Relaxed structures from a DFT study of an N vacancy near the interface of Si3N4 on the polar faces of GaN

They can include metastable forms and reference structures, such as a clean host or a free molecule. Learned potentials proposed many of the starting structures, and made any amorphous part.

A periodic cell (Ga75H21N145Si50, charge +1), relaxed in r2SCAN:
291
Lattice="11.4786 0 0 -0.4415 11.4701 0 -0.2932 -0.2245 23.9293" pbc="T T T"
H 7.197 10.298 0.02
N 10.175 1.2 0.359
N 9.184 4.406 0.642
N 0.026 6.623 0.55
N 1.677 0.434 0.849
Ga 8.745 2.492 0.781
N 3.847 2.713 0.846
N 0.752 3.56 0.829
N 6.13 4.978 0.765
N 2.16 8.857 0.833
N 10.527 9.636 0.789
N 4.308 11.098 0.788
N 7.016 1.979 0.934
N 3.05 5.774 0.865
N 8.3 7.334 0.931
N 5.257 8.079 0.891
N 7.407 10.399 1.004
Ga 9.217 10.968 1.311
Ga 0.393 1.679 1.35
Ga 5.678 3.2 1.444
Ga 10.948 4.869 1.42
Ga 4.743 6.264 1.416
Ga 1.777 7.028 1.372
Ga 10.128 7.837 1.351
Ga 0.832 10.181 1.388
Ga 6.527 0.25 1.477
Ga 3.366 0.902 1.46
Ga 2.578 4.084 1.466
Ga 7.843 5.538 1.468
Ga 3.909 9.339 1.493
Ga 6.995 8.601 1.555
N 0.288 1.751 3.328
N 10.92 4.804 3.34
N 10.087 7.854 3.312
N 9.186 10.991 3.292
N 6.525 0.207 3.42
N 3.446 0.948 3.41
N 5.656 3.251 3.393
N 2.557 3.995 3.407
N 7.878 5.492 3.385
N 4.806 6.31 3.384
N 1.669 7.079 3.353
N 3.896 9.364 3.412
N 0.792 10.124 3.359
N 6.997 8.598 3.459
Ga 1.643 0.451 3.992
Ga 10.014 1.3 4.027
Ga 6.989 1.99 4.034
Ga 3.879 2.727 4.048
Ga 0.785 3.508 4.003
Ga 9.178 4.165 4.021
Ga 6.09 5.03 4.04
Ga 3.01 5.804 3.991
Ga -0.081 6.593 4.021
Ga 8.346 7.31 4.023
Ga 2.1 8.858 4.025
Ga 10.508 9.663 3.981
Ga 7.441 10.416 4.02
Ga 5.216 8.08 4.062
Ga 4.315 11.156 4.071
N 3.008 5.801 5.949
N 10.508 9.648 5.933
N 1.666 0.458 5.959
N 10.071 1.224 5.979
N 6.988 1.981 5.975
N 3.887 2.74 5.987
N 0.795 3.507 5.953
N 9.199 4.262 5.961
N 6.101 5.029 5.972
N -0.083 6.576 5.961
N 8.329 7.333 5.957
N 5.213 8.092 5.991
N 2.112 8.873 5.968
N 7.438 10.408 5.963
N 4.325 11.156 6.005
Ga 6.54 0.19 6.625
Ga 3.426 0.961 6.635
Ga 0.367 1.732 6.639
Ga 8.748 2.488 6.633
Ga 5.649 3.248 6.62
Ga 2.56 4.022 6.612
Ga 10.97 4.785 6.605
Ga 7.869 5.549 6.581
Ga 4.768 6.299 6.611
Ga 1.697 7.082 6.598
Ga 10.089 7.874 6.606
Ga 6.99 8.616 6.585
Ga 3.877 9.365 6.62
Ga 0.792 10.149 6.627
Ga 9.198 10.905 6.625
N 10.983 4.787 8.55
N 7.87 5.562 8.51
N 1.707 7.085 8.535
N 6.988 8.623 8.523
N 6.535 0.188 8.574
N 3.433 0.963 8.583
N 0.378 1.726 8.604
N 8.747 2.493 8.567
N 5.654 3.235 8.559
N 2.566 4.016 8.564
N 4.778 6.286 8.551
N 10.099 7.902 8.55
N 3.882 9.353 8.553
N 0.806 10.146 8.593
N 9.204 10.906 8.577
Ga 9.197 4.301 9.145
Ga -0.063 6.599 9.146
Ga 8.326 7.352 9.131
Ga 5.225 8.08 9.149
Ga 10.078 1.222 9.214
Ga 6.979 1.974 9.208
Ga 3.883 2.747 9.231
Ga 6.118 5.016 9.172
Ga 3.003 5.798 9.207
Ga 2.124 8.855 9.227
Ga 7.435 10.391 9.201
Ga 4.304 11.136 9.189
Ga 1.696 0.439 9.295
Ga 0.824 3.512 9.256
Ga 10.537 9.676 9.293
N 8.341 7.374 11.041
N 10.059 1.239 11.147
N 9.193 4.34 11.063
N 6.136 4.982 11.117
N 3.001 5.799 11.148
N -0.063 6.632 11.062
N 5.242 8.045 11.081
N 4.27 11.091 11.121
N 6.987 1.957 11.168
N 3.889 2.753 11.181
N 0.823 3.524 11.248
N 2.142 8.828 11.18
N 7.425 10.391 11.163
N 1.711 0.425 11.272
N 10.55 9.739 11.32
Ga 6.47 0.151 11.723
Ga 8.769 2.562 11.706
Ga 10.957 4.866 11.662
Ga 7.866 5.621 11.727
Ga 4.792 6.25 11.711
Ga 10.089 7.895 11.737
Ga 6.995 8.585 11.71
Ga 5.662 3.215 11.785
Ga 1.672 7.048 11.82
Ga 3.928 9.278 11.757
Ga 3.483 0.96 11.876
Ga 0.346 1.709 11.864
Ga 2.6 4.05 11.933
Ga 9.123 10.996 11.879
Ga 0.926 10.099 12.012
H 0.204 1.518 13.401
H 3.755 1.114 13.453
N 6.105 -0.01 13.554
N 8.946 2.949 13.556
N 10.796 5.197 13.592
N 8.083 5.774 13.64
N 5.017 6.099 13.604
N 10.002 7.817 13.633
N 6.989 8.281 13.598
N 1.408 7.119 13.743
N 4.066 8.675 13.746
N 2.958 4.271 13.803
N 9.031 -0.013 13.934
N 5.585 3.129 13.87
H -0.01 4.533 14.007
N 1.58 9.807 13.952
H 6.559 3.379 14.085
Si 9.151 4.569 14.088
H 4.269 9.614 14.126
Si 8.406 7.417 14.152
Si 5.502 7.606 14.197
Si -0.212 6.832 14.267
Si 4.565 4.645 14.358
H 0.455 2.662 14.451
Si 2.392 8.327 14.482
H 9.331 10.96 14.481
Si 5.609 1.325 14.58
Si 6.966 11.165 14.619
Si 8.841 1.708 14.712
N 0.561 3.395 15.158
Si 0.913 10.597 15.242
N 7.264 1.365 15.284
Si 2.184 3.901 15.271
N 1.539 0.804 15.494
N 10.687 10.642 15.661
N 9.208 4.323 15.755
N 4.667 0.455 15.908
N 10.105 1.831 15.907
N 3.381 2.736 15.854
N 5.702 7.64 15.909
N 8.478 7.853 15.859
N 6.598 10.165 15.93
N -0.377 6.783 16.017
N 4.723 4.831 16.089
Si 10.62 3.456 16.174
N 2.814 8.034 16.173
Si -0.086 0.804 16.26
Si 3.034 1.172 16.277
H 9.051 5.115 16.364
N 1.965 5.248 16.403
Si 7.047 8.579 16.441
Si 9.816 7.58 16.895
Si 4.385 7.922 16.902
N 1.305 10.03 16.888
Si 5.28 10.857 16.915
Si 4.555 3.34 16.981
H 6.439 2.058 17.065
Si 3.462 5.39 17.201
Si 0.513 5.748 17.153
Si -0.349 10.195 17.28
N 4.259 9.572 17.534
N 11.082 4.207 17.615
Si 2.522 9.165 17.597
N 5.715 2.363 17.724
N 2.607 1.347 17.927
H 6.814 6.052 17.855
N 10.325 8.912 17.93
N -0.124 0.316 17.983
N 9.407 6.436 18.093
N 4.076 6.693 18.105
N 6.865 0.114 18.17
N 3.518 4.001 18.203
N 7.097 8.759 18.155
H 2.056 0.608 18.336
H 8.771 2.136 18.59
N 0.618 6.74 18.595
Si 7.938 5.998 18.802
Si 2.69 2.729 18.929
Si 7.386 10.354 18.872
Si 10.069 3.886 19.046
Si 5.927 1.267 19.143
N 9.644 2.202 19.11
N 8.362 4.428 19.338
N 2.122 8.848 19.337
Si 10.377 0.682 19.378
Si 10.577 6.511 19.373
N 8.998 10.669 19.476
Si 10.13 9.299 19.628
Si 6.512 8.125 19.718
Si 4.286 6.274 19.823
Si 1.619 7.268 19.941
N 4.996 -0.07 19.958
N 1.319 3.032 19.961
N 3.826 2.295 20.122
N 10.933 4.973 20.08
N 5.442 4.893 20.175
N 2.577 5.859 20.28
N 7.512 6.868 20.261
N 9.917 7.778 20.315
N 4.907 7.919 20.278
N 6.653 9.755 20.317
N 6.419 2.457 20.385
Si 7.116 4.036 20.424
N 2.163 0.317 20.51
Si 1.137 4.656 20.606
N -0.012 9.89 20.591
Si 1.732 10.061 20.581
Si 3.794 0.736 20.798
Si 4.906 3.359 20.761
Si 4.792 9.73 20.803
Si 1.157 1.603 21.036
N 11.016 0.946 21.091
H -0.373 10.7 21.106
Si 8.709 7.404 21.466
H 0.175 8.235 21.526
N 0.718 7.372 21.571
N 3.15 9.875 21.682
H 7.574 0.944 21.872
Si 7.268 10.107 21.913
N 8.367 0.319 22.054
N 7.368 4.299 22.171
N 0.777 4.828 22.321
N 8.234 8.779 22.331
Si 9.826 1.256 22.395
N 4.527 3.633 22.42
N 9.558 6.05 22.357
N 5.543 10.147 22.409
N 4.094 0.939 22.479
N 1.683 2.296 22.536
N 10.11 3.034 22.496
H 5.503 6.129 22.571
Si -0.148 6.244 22.649
Si 8.982 4.433 22.785
Si 5.787 4.728 22.939
Si 3.437 2.402 23.05
Si 0.391 3.35 23.035
Si 4.06 10.824 22.96
H 1.923 8.628 23.74
H 10.153 9.393 23.696
H 7.953 7.246 23.847
H 4.997 7.908 23.8

A periodic cell (Ga75H21N145Si50, charge +3), relaxed in HSE06:
291
Lattice="11.4786 0 0 -0.4415 11.4701 0 -0.2932 -0.2245 23.9293" pbc="T T T"
H 7.167 10.309 0.012
N 10.188 1.187 0.326
N 0.027 6.625 0.535
Ga 8.767 2.5 0.638
N 9.19 4.417 0.623
N 3.858 2.714 0.837
N 0.75 3.556 0.818
N 6.13 4.979 0.752
N 2.164 8.859 0.814
N 10.534 9.63 0.777
N 4.326 11.104 0.779
N 1.689 0.428 0.883
N 3.051 5.769 0.882
N 8.297 7.349 0.916
N 5.255 8.078 0.882
N 7.404 10.408 0.992
N 7.115 2.015 1.199
Ga 0.398 1.676 1.3
Ga 1.779 7.031 1.341
Ga 10.129 7.831 1.32
Ga 9.22 10.959 1.256
Ga 3.386 0.904 1.437
Ga 5.674 3.22 1.437
Ga 2.573 4.077 1.448
Ga 10.955 4.881 1.368
Ga 7.84 5.55 1.417
Ga 4.745 6.265 1.401
Ga 0.836 10.17 1.373
Ga 6.528 0.244 1.477
Ga 6.987 8.61 1.533
Ga 3.909 9.339 1.47
N 0.296 1.753 3.306
N 10.941 4.821 3.308
N 1.679 7.084 3.333
N 10.078 7.821 3.297
N 9.177 10.931 3.27
N 6.476 0.146 3.423
N 3.463 0.948 3.402
N 5.572 3.285 3.394
N 2.511 4.002 3.395
N 7.837 5.54 3.355
N 4.799 6.309 3.377
N 6.969 8.62 3.443
N 3.876 9.34 3.394
N 0.786 10.112 3.355
Ga 1.698 0.423 3.978
Ga 0.768 3.506 4.019
Ga 3.004 5.803 3.98
Ga -0.035 6.628 4.017
Ga 8.31 7.384 4.018
Ga 2.1 8.846 4.025
Ga 10.526 9.585 3.978
Ga 7.423 10.409 4.039
Ga 6.595 1.885 4.092
Ga 3.795 2.745 4.056
Ga 9.275 4.651 4.135
Ga 6.061 5.042 4.057
Ga 5.198 8.073 4.061
Ga 4.265 11.094 4.081
Ga 10.33 0.949 4.15
N 1.657 0.452 5.945
N 6.97 1.974 5.938
N 2.998 5.795 5.939
N 8.319 7.329 5.947
N 10.499 9.637 5.925
N 10.074 1.2 5.982
N 3.872 2.733 5.987
N 0.783 3.499 5.956
N 9.194 4.27 5.952
N 6.092 5.027 5.975
N -0.091 6.566 5.95
N 5.203 8.089 5.986
N 2.104 8.867 5.963
N 7.432 10.402 5.969
N 4.314 11.147 6.006
Ga 8.733 2.477 6.598
Ga 5.624 3.26 6.644
Ga 2.556 4.026 6.629
Ga 10.994 4.785 6.645
Ga 7.831 5.567 6.62
Ga 4.75 6.301 6.623
Ga 1.696 7.078 6.61
Ga 10.082 7.863 6.622
Ga 6.972 8.607 6.604
Ga 3.866 9.353 6.638
Ga 0.788 10.139 6.638
Ga 6.526 0.163 6.65
Ga 3.419 0.953 6.651
Ga 0.391 1.733 6.679
Ga 9.182 10.86 6.67
N 8.74 2.488 8.521
N 7.863 5.557 8.521
N 1.7 7.078 8.535
N 6.981 8.617 8.528
N 6.531 0.184 8.576
N 3.426 0.956 8.585
N 0.373 1.721 8.612
N 5.649 3.229 8.56
N 2.559 4.01 8.567
N 10.977 4.781 8.559
N 4.771 6.28 8.552
N 10.093 7.896 8.552
N 3.876 9.346 8.558
N 0.798 10.139 8.59
N 9.197 10.897 8.591
Ga 10.069 1.219 9.221
Ga 6.975 1.971 9.216
Ga 3.875 2.739 9.249
Ga 9.189 4.291 9.155
Ga 6.106 5.012 9.194
Ga 2.997 5.794 9.224
Ga -0.067 6.598 9.165
Ga 8.322 7.351 9.152
Ga 5.217 8.073 9.168
Ga 2.118 8.848 9.241
Ga 7.425 10.383 9.228
Ga 4.295 11.128 9.209
Ga 1.692 0.425 9.312
Ga 0.824 3.507 9.281
Ga 10.536 9.668 9.319
N 10.05 1.237 11.142
N 9.19 4.331 11.061
N 6.132 4.973 11.124
N -0.068 6.626 11.069
N 8.337 7.369 11.05
N 5.239 8.037 11.089
N 4.269 11.082 11.129
N 6.985 1.956 11.161
N 3.887 2.745 11.185
N 2.997 5.794 11.155
N 2.138 8.822 11.182
N 7.42 10.387 11.174
N 1.703 0.415 11.269
N 0.821 3.52 11.253
N 10.544 9.734 11.326
Ga 6.465 0.151 11.736
Ga 8.764 2.558 11.719
Ga 10.952 4.86 11.676
Ga 7.862 5.614 11.74
Ga 4.788 6.244 11.728
Ga 6.991 8.577 11.726
Ga 5.656 3.205 11.8
Ga 1.669 7.043 11.834
Ga 10.085 7.888 11.753
Ga 3.923 9.269 11.773
Ga 3.474 0.95 11.889
Ga 0.342 1.701 11.866
Ga 2.602 4.045 11.947
Ga 9.118 10.996 11.896
Ga 0.925 10.091 12.026
H 0.195 1.507 13.405
H 3.699 1.095 13.46
N 6.115 0.018 13.565
N 8.946 2.948 13.559
N 10.799 5.189 13.599
N 8.087 5.765 13.643
N 5.024 6.088 13.611
N 9.999 7.806 13.64
N 6.988 8.269 13.606
N 1.403 7.12 13.748
N 4.065 8.666 13.749
N 2.962 4.273 13.81
N 9.038 -0.009 13.937
N 5.589 3.121 13.881
N 1.583 9.803 13.949
H -0.011 4.527 14.021
H 6.56 3.379 14.091
Si 9.157 4.566 14.095
H 4.269 9.598 14.138
Si 8.405 7.406 14.161
Si 5.502 7.595 14.205
Si -0.215 6.826 14.274
Si 4.565 4.638 14.371
H 0.472 2.659 14.47
Si 2.391 8.325 14.487
H 9.338 10.969 14.489
Si 5.638 1.34 14.609
Si 6.974 11.174 14.628
Si 8.856 1.713 14.722
N 0.573 3.398 15.167
Si 0.927 10.601 15.239
N 7.284 1.367 15.304
Si 2.194 3.908 15.283
N 1.556 0.807 15.493
N 10.701 10.652 15.65
N 9.216 4.317 15.759
N 4.682 0.473 15.913
N 10.124 1.836 15.905
N 3.393 2.747 15.859
N 5.705 7.639 15.913
N 8.478 7.847 15.863
N 6.603 10.167 15.929
N -0.378 6.778 16.02
N 4.725 4.836 16.098
Si 10.631 3.46 16.177
N 2.818 8.036 16.177
Si -0.065 0.809 16.25
Si 3.048 1.182 16.278
H 9.053 5.105 16.369
N 1.968 5.25 16.415
Si 7.048 8.58 16.437
Si 9.819 7.58 16.894
Si 4.391 7.929 16.904
N 1.311 10.033 16.881
Si 5.287 10.861 16.913
Si 4.56 3.346 16.989
H 6.44 2.056 17.072
Si 3.465 5.396 17.207
Si 0.51 5.75 17.155
Si -0.343 10.198 17.267
N 4.261 9.578 17.526
N 11.083 4.217 17.618
Si 2.528 9.169 17.588
N 5.717 2.363 17.729
N 2.613 1.357 17.925
H 6.811 6.066 17.872
N 10.329 8.916 17.921
N -0.112 0.318 17.971
N 9.413 6.439 18.098
N 4.08 6.7 18.109
N 6.863 0.116 18.168
N 3.534 4.011 18.217
N 7.1 8.764 18.153
H 2.052 0.622 18.325
H 8.787 2.15 18.577
N 0.62 6.745 18.594
Si 7.945 6.01 18.808
Si 2.702 2.734 18.927
Si 7.39 10.359 18.86
Si 10.075 3.9 19.042
Si 5.926 1.27 19.136
N 9.653 2.213 19.105
N 8.37 4.439 19.347
N 2.132 8.852 19.33
Si 10.387 0.69 19.352
Si 10.582 6.522 19.374
N 9.002 10.681 19.466
Si 10.137 9.311 19.611
Si 6.516 8.132 19.71
Si 4.289 6.282 19.818
Si 1.625 7.274 19.925
N 5.009 -0.069 19.962
N 1.334 3.045 19.96
N 3.83 2.292 20.128
N 10.94 4.983 20.085
N 5.449 4.9 20.198
N 2.581 5.868 20.279
N 7.515 6.878 20.267
N 9.92 7.795 20.312
N 4.914 7.928 20.275
N 6.661 9.762 20.312
N 6.424 2.461 20.382
Si 7.115 4.045 20.413
N 2.171 0.32 20.504
Si 1.149 4.672 20.591
N -0.003 9.898 20.577
Si 1.738 10.065 20.563
Si 3.801 0.729 20.795
Si 4.913 3.356 20.755
Si 4.801 9.734 20.791
Si 1.173 1.614 21.016
N 11.031 0.958 21.068
H -0.36 10.709 21.087
Si 8.709 7.425 21.453
H 0.168 8.235 21.495
N 0.716 7.376 21.554
H 7.629 0.955 21.683
N 3.16 9.887 21.671
Si 7.273 10.112 21.901
N 8.366 0.342 22.052
N 7.371 4.293 22.17
Si 9.844 1.255 22.345
N 0.78 4.832 22.314
N 9.559 6.066 22.35
N 8.236 8.789 22.342
N 4.535 3.628 22.42
N 5.553 10.147 22.407
N 4.1 0.941 22.481
N 1.685 2.295 22.535
N 10.103 3.033 22.5
H 5.504 6.142 22.572
Si -0.149 6.247 22.613
Si 8.987 4.454 22.755
Si 5.786 4.736 22.91
Si 4.07 10.824 22.937
Si 3.439 2.404 23.031
Si 0.394 3.353 23.014
H 1.922 8.635 23.722
H 10.166 9.379 23.686
H 7.955 7.285 23.835
H 4.996 7.905 23.793

A periodic cell (Ga75H21N145Si50, charge +2, net moment 1 μB), relaxed in HSE06:
291
Lattice="11.4786 0 0 -0.4415 11.4701 0 -0.2932 -0.2245 23.9293" pbc="T T T"
H 7.185 10.296 0.016
N 10.181 1.195 0.343
N 0.025 6.625 0.539
N 9.188 4.412 0.631
Ga 8.761 2.498 0.717
N 3.851 2.713 0.84
N 0.751 3.558 0.82
N 6.13 4.979 0.756
N 2.161 8.858 0.828
N 10.53 9.633 0.787
N 4.317 11.098 0.78
N 1.683 0.43 0.873
N 3.049 5.772 0.884
N 8.3 7.343 0.925
N 5.257 8.078 0.892
N 7.406 10.4 0.997
N 7.061 1.995 1.068
Ga 0.398 1.679 1.324
Ga 10.129 7.834 1.339
Ga 9.218 10.963 1.284
Ga 3.377 0.902 1.448
Ga 5.673 3.212 1.438
Ga 10.954 4.876 1.39
Ga 7.841 5.545 1.44
Ga 4.744 6.265 1.411
Ga 1.776 7.029 1.359
Ga 0.834 10.175 1.386
Ga 6.526 0.241 1.474
Ga 2.575 4.079 1.458
Ga 6.992 8.604 1.549
Ga 3.909 9.338 1.484
N 0.302 1.751 3.317
N 10.935 4.816 3.321
N 1.672 7.081 3.346
N 10.083 7.839 3.307
N 9.183 10.957 3.282
N 6.5 0.172 3.421
N 3.456 0.946 3.406
N 5.612 3.269 3.393
N 2.535 3.997 3.401
N 7.857 5.519 3.369
N 4.803 6.309 3.383
N 3.887 9.351 3.405
N 0.79 10.117 3.361
N 6.986 8.607 3.455
Ga 1.671 0.436 3.987
Ga 0.779 3.509 4.011
Ga 6.076 5.036 4.049
Ga 3.006 5.803 3.985
Ga -0.062 6.61 4.022
Ga 8.332 7.343 4.024
Ga 2.1 8.851 4.027
Ga 10.518 9.626 3.983
Ga 7.433 10.41 4.032
Ga 10.172 1.126 4.087
Ga 6.783 1.934 4.062
Ga 3.837 2.734 4.053
Ga 9.225 4.391 4.069
Ga 5.208 8.076 4.064
Ga 4.289 11.124 4.078
N 3.004 5.798 5.944
N 10.505 9.641 5.932
N 1.664 0.454 5.953
N 10.074 1.21 5.985
N 6.976 1.976 5.96
N 3.879 2.736 5.988
N 0.788 3.502 5.954
N 9.197 4.268 5.961
N 6.097 5.027 5.974
N -0.086 6.571 5.958
N 8.325 7.332 5.955
N 5.208 8.09 5.99
N 2.109 8.869 5.968
N 7.436 10.404 5.968
N 4.32 11.15 6.007
Ga 6.533 0.175 6.64
Ga 3.424 0.956 6.644
Ga 8.74 2.483 6.612
Ga 5.635 3.254 6.633
Ga 2.558 4.024 6.62
Ga 10.983 4.786 6.626
Ga 7.851 5.559 6.601
Ga 4.759 6.299 6.617
Ga 1.697 7.079 6.605
Ga 10.086 7.867 6.616
Ga 6.982 8.611 6.596
Ga 3.872 9.357 6.63
Ga 0.79 10.143 6.633
Ga 9.191 10.88 6.65
Ga 0.382 1.731 6.66
N 8.743 2.489 8.542
N 7.866 5.559 8.517
N 1.703 7.08 8.536
N 6.984 8.619 8.528
N 6.533 0.185 8.577
N 3.43 0.958 8.585
N 0.375 1.723 8.607
N 5.651 3.231 8.56
N 2.563 4.012 8.565
N 10.98 4.783 8.555
N 4.775 6.282 8.552
N 10.096 7.897 8.553
N 3.879 9.348 8.557
N 0.801 10.141 8.592
N 9.2 10.9 8.586
Ga 8.324 7.35 9.143
Ga 10.073 1.22 9.216
Ga 6.978 1.972 9.212
Ga 3.879 2.742 9.24
Ga 9.193 4.295 9.15
Ga 6.112 5.013 9.184
Ga 3 5.795 9.216
Ga -0.065 6.598 9.157
Ga 5.221 8.075 9.16
Ga 2.121 8.85 9.234
Ga 7.429 10.386 9.217
Ga 4.3 11.13 9.201
Ga 1.694 0.431 9.303
Ga 0.824 3.509 9.268
Ga 10.537 9.671 9.307
N 8.338 7.37 11.047
N 10.054 1.237 11.144
N 9.192 4.334 11.062
N 6.134 4.975 11.121
N -0.066 6.628 11.067
N 5.241 8.039 11.086
N 4.271 11.083 11.127
N 6.986 1.956 11.164
N 3.888 2.748 11.182
N 0.823 3.522 11.248
N 2.999 5.796 11.152
N 2.14 8.824 11.181
N 7.422 10.388 11.171
N 1.706 0.418 11.268
N 10.546 9.735 11.324
Ga 6.468 0.151 11.731
Ga 8.766 2.559 11.713
Ga 10.954 4.861 11.669
Ga 7.864 5.616 11.733
Ga 4.791 6.244 11.721
Ga 10.086 7.889 11.746
Ga 6.993 8.579 11.72
Ga 5.658 3.208 11.792
Ga 1.669 7.045 11.828
Ga 3.924 9.271 11.764
Ga 3.478 0.953 11.881
Ga 0.345 1.704 11.861
Ga 2.602 4.047 11.939
Ga 9.121 10.996 11.886
Ga 0.925 10.094 12.018
H 0.203 1.512 13.402
H 3.716 1.1 13.456
N 6.114 0.014 13.563
N 8.946 2.948 13.557
N 10.799 5.19 13.596
N 8.087 5.766 13.641
N 5.022 6.088 13.609
N 9.998 7.807 13.637
N 6.987 8.269 13.603
N 1.402 7.122 13.746
N 4.063 8.666 13.747
N 2.959 4.273 13.808
N 9.035 -0.007 13.938
N 5.585 3.122 13.879
H -0.011 4.529 14.017
N 1.581 9.805 13.951
H 6.556 3.379 14.091
Si 9.157 4.566 14.09
H 4.268 9.599 14.133
Si 8.404 7.406 14.157
Si 5.5 7.596 14.201
Si -0.216 6.827 14.27
Si 4.562 4.638 14.367
H 0.468 2.66 14.466
Si 2.389 8.327 14.484
H 9.334 10.97 14.488
Si 5.63 1.338 14.601
Si 6.971 11.175 14.627
Si 8.852 1.713 14.719
N 0.57 3.397 15.166
Si 0.923 10.599 15.241
N 7.278 1.368 15.299
Si 2.191 3.908 15.28
N 1.551 0.806 15.496
N 10.698 10.651 15.654
N 9.214 4.318 15.755
N 4.677 0.471 15.911
N 10.12 1.835 15.905
N 3.388 2.746 15.857
N 5.702 7.64 15.91
N 8.476 7.848 15.861
N 6.6 10.168 15.929
N -0.381 6.779 16.018
N 4.719 4.834 16.095
Si 10.628 3.459 16.175
N 2.816 8.036 16.175
Si -0.07 0.808 16.255
Si 3.043 1.181 16.278
H 9.053 5.106 16.365
N 1.963 5.25 16.413
Si 7.046 8.581 16.436
Si 9.817 7.579 16.894
Si 4.388 7.928 16.902
N 1.307 10.031 16.883
Si 5.284 10.862 16.913
Si 4.554 3.345 16.987
H 6.433 2.054 17.07
Si 3.46 5.395 17.205
Si 0.506 5.75 17.155
Si -0.346 10.198 17.272
N 4.258 9.577 17.524
N 11.08 4.216 17.616
Si 2.525 9.166 17.589
N 5.711 2.362 17.727
N 2.609 1.357 17.925
H 6.812 6.064 17.867
N 10.325 8.914 17.921
N -0.117 0.317 17.975
N 9.411 6.437 18.096
N 4.077 6.7 18.107
N 6.858 0.117 18.169
N 3.527 4.01 18.214
N 7.096 8.765 18.152
H 2.054 0.62 18.329
H 8.779 2.147 18.592
N 0.617 6.745 18.592
Si 7.943 6.007 18.807
Si 2.699 2.732 18.93
Si 7.385 10.359 18.863
Si 10.072 3.898 19.043
Si 5.919 1.271 19.14
N 9.653 2.212 19.106
N 8.367 4.437 19.345
N 2.128 8.85 19.33
Si 10.384 0.688 19.363
Si 10.58 6.519 19.374
N 8.999 10.678 19.465
Si 10.131 9.308 19.613
Si 6.514 8.131 19.711
Si 4.287 6.28 19.818
Si 1.62 7.272 19.929
N 5.003 -0.069 19.96
N 1.33 3.043 19.962
N 3.833 2.29 20.123
N 10.939 4.981 20.082
N 5.444 4.898 20.191
N 2.578 5.866 20.277
N 7.513 6.876 20.264
N 9.916 7.792 20.312
N 4.91 7.927 20.273
N 6.657 9.76 20.312
N 6.422 2.463 20.381
Si 7.114 4.047 20.419
N 2.166 0.32 20.503
Si 1.144 4.669 20.597
N -0.007 9.897 20.574
Si 1.735 10.065 20.564
Si 3.796 0.729 20.797
Si 4.911 3.356 20.758
Si 4.798 9.735 20.793
Si 1.167 1.612 21.023
N 11.025 0.954 21.079
H -0.364 10.707 21.086
Si 8.707 7.417 21.457
H 0.163 8.231 21.495
N 0.711 7.373 21.553
N 3.156 9.888 21.669
H 7.612 0.951 21.751
Si 7.271 10.11 21.904
N 8.371 0.329 22.052
N 7.369 4.298 22.169
N 0.778 4.831 22.316
N 8.232 8.783 22.336
Si 9.838 1.255 22.371
N 4.532 3.627 22.42
N 9.557 6.059 22.351
N 5.548 10.148 22.403
N 4.094 0.94 22.48
N 1.684 2.297 22.534
N 10.108 3.034 22.499
H 5.499 6.134 22.57
Si -0.152 6.245 22.626
Si 8.985 4.444 22.769
Si 5.786 4.731 22.922
Si 4.065 10.824 22.944
Si 3.436 2.403 23.038
Si 0.391 3.352 23.021
H 1.92 8.632 23.737
H 10.162 9.386 23.696
H 7.958 7.27 23.844
H 5 7.905 23.803
